Relaxed point defects in BeAlTeAs (R3m)

Each is one defect in a periodic cell, named by the atoms that it adds and removes. Nearby atoms may have rearranged, and its site needn't be the most stable one. Unless it was free, the lattice is the bulk crystal's, which may come from another functional.

One interstitial H atom (Al12As12Be12HTe12, charge +1), relaxed in r2SCAN:
49
Lattice="-8.0282 2.3176 -6.5495 -2.0071 -8.1114 -6.5495 -10.0353 1.1588 6.5495" pbc="T T T"
Be -10.064 -5.794 -13.044
As -10.077 -5.767 -10.81
Al -10.072 -3.454 -10.016
Te -10.069 -3.453 -7.351
Te -14.043 -3.436 -7.386
Te -4.042 -6.931 -7.339
Te -6.049 -3.434 -7.31
Te -8.07 0.019 -7.35
Be -16.069 -4.611 -6.987
Be -12.057 -4.633 -6.515
Be -8.067 -4.598 -6.488
Be -4.028 -4.604 -6.498
Be -10.071 -1.138 -6.495
Be -6.072 -1.111 -6.478
H -16.355 -4.582 -5.381
As -12.076 -4.601 -4.282
As -8.058 -4.606 -4.257
As -4.036 -4.608 -4.266
As -18.114 -1.134 -4.266
As -14.074 -1.143 -4.272
As -10.07 -1.138 -4.262
As -12.068 2.339 -4.261
As -6.055 -1.138 -4.247
As -16.112 -4.606 -3.855
Al -13.987 -5.835 -3.451
Al -10.069 -5.768 -3.528
Al -6.041 -5.765 -3.522
Al -12.066 -2.291 -3.477
Al -8.068 -2.293 -3.478
Al -4.05 -2.299 -3.467
Al -14.076 1.179 -3.518
Al -10.07 1.174 -3.481
Al -16.096 -2.165 -3.407
Al -6.168 1.123 -3.369
Te -10.1 -5.749 -0.846
Te -12.069 -2.296 -0.808
Te -8.061 -2.291 -0.805
Te -4.048 -2.298 -0.8
Te -14.076 1.142 -0.831
Te -10.06 1.174 -0.808
Te -6.068 1.176 -0.737
Be -10.051 -3.434 0.046
Be -6.063 -3.434 0.043
Be -12.045 0.019 0.043
Be -8.073 0.012 0.073
Be -4.04 0.01 0.055
As -12.081 0 2.279
As -8.071 0.013 2.301
Al -10.07 -1.138 3.078

One interstitial H atom (Al12As12Be12HTe12, charge -1), relaxed in r2SCAN:
49
Lattice="-8.0282 2.3176 -6.5495 -2.0071 -8.1114 -6.5495 -10.0353 1.1588 6.5495" pbc="T T T"
As -9.901 -5.717 -10.712
Al -9.972 -3.415 -10.031
Te -4.052 -6.907 -7.381
Te -14.003 -3.455 -7.36
Te -10.024 -3.499 -7.367
Te -5.982 -3.455 -7.364
Te -8.009 -0.053 -7.379
Be -12.017 -4.685 -6.525
Be -16.041 -4.574 -6.539
Be -7.989 -4.609 -6.521
Be -3.976 -4.618 -6.502
Be -10.007 -1.216 -6.505
Be -14.014 -1.138 -6.505
Be -5.988 -1.135 -6.504
Be -8.762 1.897 -6.12
H -9.905 1.235 -5.604
As -15.989 -4.613 -4.284
As -11.987 -4.636 -4.278
As -7.97 -4.602 -4.29
As -3.974 -4.616 -4.262
As -10.006 -1.215 -4.262
As -18.01 -1.112 -4.282
As -14.008 -1.134 -4.261
As -5.985 -1.133 -4.264
As -12.079 2.37 -4.263
Al -9.979 1.192 -3.824
Al -13.991 -5.78 -3.499
Al -5.988 -5.765 -3.479
Al -16.015 -2.294 -3.496
Al -12.012 -2.327 -3.479
Al -7.986 -2.303 -3.478
Al -3.981 -2.298 -3.475
Al -14.044 1.19 -3.477
Al -5.936 1.182 -3.48
Al -9.957 -5.748 -3.443
Te -10.038 1.155 -0.905
Te -10.001 -5.772 -0.829
Te -12.013 -2.312 -0.806
Te -7.989 -2.289 -0.808
Te -3.986 -2.3 -0.799
Te -14.03 1.182 -0.803
Te -6.037 1.185 -0.814
Be -9.976 -3.491 0.013
Be -11.992 0.029 0.023
Be -8.059 0.046 0.024
Be -4.052 0.055 0.043
As -12.017 0.014 2.273
As -8.002 0.05 2.271
Al -9.993 -1.115 3.051

One interstitial H atom (Al12As12Be12HTe12, atomic moments summing to 0.5 μB), loosely relaxed in r2SCAN:
49
Lattice="-8.0282 2.3176 -6.5495 -2.0071 -8.1114 -6.5495 -10.0353 1.1588 6.5495" pbc="T T T"
Be -10.045 -5.788 -13.01
As -10.065 -5.78 -10.778
Al -10.068 -3.455 -10.023
Te -14.037 -3.421 -7.463
Te -4.015 -6.949 -7.291
Te -10.076 -3.454 -7.35
Te -6.053 -3.412 -7.29
Te -8.073 0.023 -7.339
Be -16.063 -4.592 -6.997
Be -12.093 -4.619 -6.53
Be -8.069 -4.602 -6.488
Be -4.026 -4.6 -6.511
Be -10.073 -1.137 -6.493
Be -6.063 -1.102 -6.462
H -16.024 -4.556 -5.563
As -12.115 -4.608 -4.296
As -8.076 -4.612 -4.258
As -4.023 -4.595 -4.288
As -14.099 -1.166 -4.293
As -18.101 -1.144 -4.258
As -10.081 -1.141 -4.258
As -12.086 2.331 -4.258
As -6.063 -1.127 -4.23
As -16.11 -4.62 -3.77
Al -6.029 -5.754 -3.551
Al -10.106 -5.759 -3.516
Al -12.086 -2.299 -3.489
Al -8.071 -2.297 -3.479
Al -4.05 -2.29 -3.472
Al -14.094 1.149 -3.513
Al -10.077 1.178 -3.479
Al -14.042 -5.803 -3.398
Al -16.098 -2.239 -3.396
Al -6.11 1.15 -3.366
Te -10.104 -5.755 -0.86
Te -14.09 1.146 -0.856
Te -12.072 -2.286 -0.811
Te -8.076 -2.294 -0.802
Te -4.052 -2.294 -0.798
Te -10.074 1.173 -0.803
Te -6.094 1.164 -0.717
Be -10.064 -3.456 0.049
Be -6.07 -3.457 0.022
Be -12.076 0.036 0.05
Be -8.092 0.007 0.095
Be -4.047 0.018 0.062
As -12.085 0.025 2.293
As -8.087 0.012 2.317
Al -10.087 -1.145 3.083
